Relaxed surfaces of LiMnAsO5 (P-1)

Miller indices refer to the conventional cell with roughly a = 5.3 Å, b = 5.4 Å, c = 7.1 Å, alpha = 105.8°, beta = 105.7°, gamma = 103.0°. A slab's termination, or an adsorbate's site, needn't be the most stable one. Unless it was free, the lattice is the bulk crystal's, which may come from another functional.

A (110) slab (24 As, 24 Li, 24 Mn and 120 O atoms), relaxed in r2SCAN+rVV10+U with the first 68 atoms held:
192
Lattice="6.8236 0 0 0.5709 16.852 0 0 0 30.7793" pbc="T T F"
O 3.757 3.182 12.293
O 4.043 11.608 12.293
O 3.836 0.527 12.813
O 4.121 8.954 12.813
O 2.705 5.533 13.047
O 1.155 7.9 13.024
O 2.99 13.959 13.047
O 1.44 16.326 13.024
O 6.171 2.096 13.522
O 6.456 10.522 13.522
Li 1.257 1.339 13.782
Li 1.543 9.765 13.782
O 1.546 3.262 13.853
As 1.714 6.585 13.924
O 1.832 11.688 13.853
As 2 15.011 13.924
As 4.782 1.237 14.019
Mn 3.248 3.911 13.971
Mn 6.66 3.911 13.971
As 5.068 9.663 14.019
Mn 3.534 12.337 13.971
Mn 6.945 12.337 13.971
O 4.95 4.56 14.09
O 5.236 12.986 14.09
Li 5.239 6.483 14.161
Li 5.525 14.909 14.161
O 0.326 5.725 14.421
O 0.611 14.151 14.421
O 3.791 2.289 14.896
O 5.627 8.347 14.919
O 4.077 10.715 14.896
O 5.913 16.773 14.919
O 2.661 7.294 15.13
O 2.946 15.72 15.13
O 2.739 4.64 15.65
O 3.024 13.066 15.65
O 1.323 1.219 15.883
O 6.596 3.586 15.86
O 1.608 9.645 15.883
O 6.882 12.013 15.86
O 5.074 6.209 16.359
O 5.359 14.635 16.359
Li 6.984 5.451 16.619
Li 7.269 13.877 16.619
O 0.449 7.374 16.689
O 0.735 15.8 16.689
As 0.332 2.271 16.76
Mn 2.151 8.023 16.808
Mn 5.563 8.023 16.808
As 0.617 10.697 16.76
Mn 2.437 16.449 16.808
Mn 5.849 16.449 16.808
O 3.568 0.246 16.927
As 3.685 5.349 16.855
O 3.854 8.672 16.927
As 3.971 13.775 16.855
Li 3.857 2.169 16.997
Li 4.143 10.595 16.997
O 5.767 1.412 17.257
O 6.053 9.838 17.257
O 2.695 6.401 17.733
O 2.98 14.827 17.733
O 4.245 4.034 17.756
O 4.53 12.46 17.756
O 1.278 2.98 17.966
O 1.564 11.406 17.966
O 1.357 0.326 18.486
O 1.642 8.752 18.486
O 6.191 1.211 7.115
O 6.475 9.637 7.115
O 3.713 8.08 7.218
O 3.998 16.506 7.218
O 5.378 5.783 7.51
O 5.664 14.208 7.51
Li 4.181 1.407 7.564
Li 4.467 9.833 7.561
O 1.909 2.267 7.929
O 2.194 10.691 7.927
O 4.135 3.48 8.006
O 4.42 11.905 8.006
O 0.705 4.648 8.121
O 0.991 13.072 8.121
As 4.206 6.851 8.166
As 4.49 15.276 8.166
As 0.393 1.523 8.349
As 0.678 9.948 8.348
Mn 2.403 3.993 8.383
Mn 5.767 4.195 8.42
Mn 2.688 12.417 8.382
Mn 6.052 12.621 8.42
Li 0.984 6.622 8.523
Li 1.27 15.046 8.523
O 2.858 5.862 8.627
O 3.144 14.287 8.627
O 0.888 0.121 9.204
O 1.173 8.547 9.204
O 6.436 2.653 9.383
O 6.721 11.079 9.382
O 5.121 7.445 9.501
O 5.406 15.871 9.5
O 5.201 4.819 10.029
O 5.487 13.244 10.029
O 3.861 1.428 10.204
O 2.352 3.804 10.196
O 4.146 9.853 10.204
O 2.638 12.229 10.195
O 0.724 6.381 10.637
O 1.01 14.807 10.637
Li 2.707 5.685 10.953
O 2.913 7.593 10.977
Li 2.991 14.111 10.952
O 3.199 16.019 10.976
As 2.848 2.423 11.094
Mn 1.204 8.229 11.089
Mn 4.629 8.222 11.106
As 3.133 10.848 11.094
Mn 4.914 16.648 11.106
Mn 1.489 16.656 11.089
As 6.171 5.567 11.219
As 6.456 13.993 11.219
O 6.045 0.438 11.276
Li 6.342 2.363 11.346
O 6.33 8.865 11.276
Li 6.628 10.789 11.346
O 1.427 1.611 11.553
O 1.713 10.037 11.554
O 6.749 4.247 12.092
O 5.159 6.597 12.076
O 7.035 12.673 12.092
O 5.444 15.023 12.075
O 0.241 5.337 18.703
O 5.475 7.687 18.688
O 0.526 13.763 18.704
O 5.76 16.113 18.688
O 3.687 1.897 19.226
O 3.972 10.323 19.226
Li 5.595 1.145 19.433
Li 5.881 9.571 19.433
O 5.893 3.069 19.504
O 6.178 11.496 19.504
As 6.053 6.367 19.56
As 6.338 14.793 19.561
As 2.266 1.086 19.685
Mn 0.771 3.712 19.673
Mn 4.196 3.704 19.69
As 2.552 9.511 19.686
Mn 1.056 12.138 19.673
Mn 4.481 12.13 19.69
O 2.486 4.341 19.803
Li 2.693 6.249 19.826
O 2.772 12.767 19.803
Li 2.98 14.675 19.827
O 4.676 5.553 20.142
O 4.961 13.979 20.142
O 1.254 2.081 20.575
O 3.047 8.13 20.583
O 1.539 10.506 20.575
O 3.333 16.557 20.584
O 7.022 7.115 20.75
O 7.307 15.542 20.75
O 0.279 4.489 21.279
O 0.565 12.915 21.279
O 5.502 0.855 21.397
O 5.787 9.281 21.397
O 4.227 3.387 21.576
O 4.512 11.813 21.576
O 2.542 6.071 22.152
O 2.827 14.499 22.152
Li 4.415 5.312 22.256
Li 4.701 13.739 22.256
As 4.722 1.986 22.431
Mn 6.456 7.739 22.359
Mn 2.997 7.941 22.397
As 5.007 10.411 22.43
Mn 6.742 16.165 22.359
Mn 3.283 16.369 22.397
As 1.194 5.083 22.613
As 1.48 13.51 22.613
O 4.694 7.286 22.658
O 4.98 15.714 22.658
O 0.98 0.029 22.773
O 1.265 8.454 22.773
O 3.206 1.243 22.852
O 3.491 9.667 22.851
Li 0.933 2.101 23.218
Li 1.219 10.527 23.216
O 6.845 6.151 23.269
O 7.13 14.578 23.269
O 1.686 3.854 23.561
O 1.972 12.28 23.561
O 5.748 2.297 23.664
O 6.033 10.723 23.664
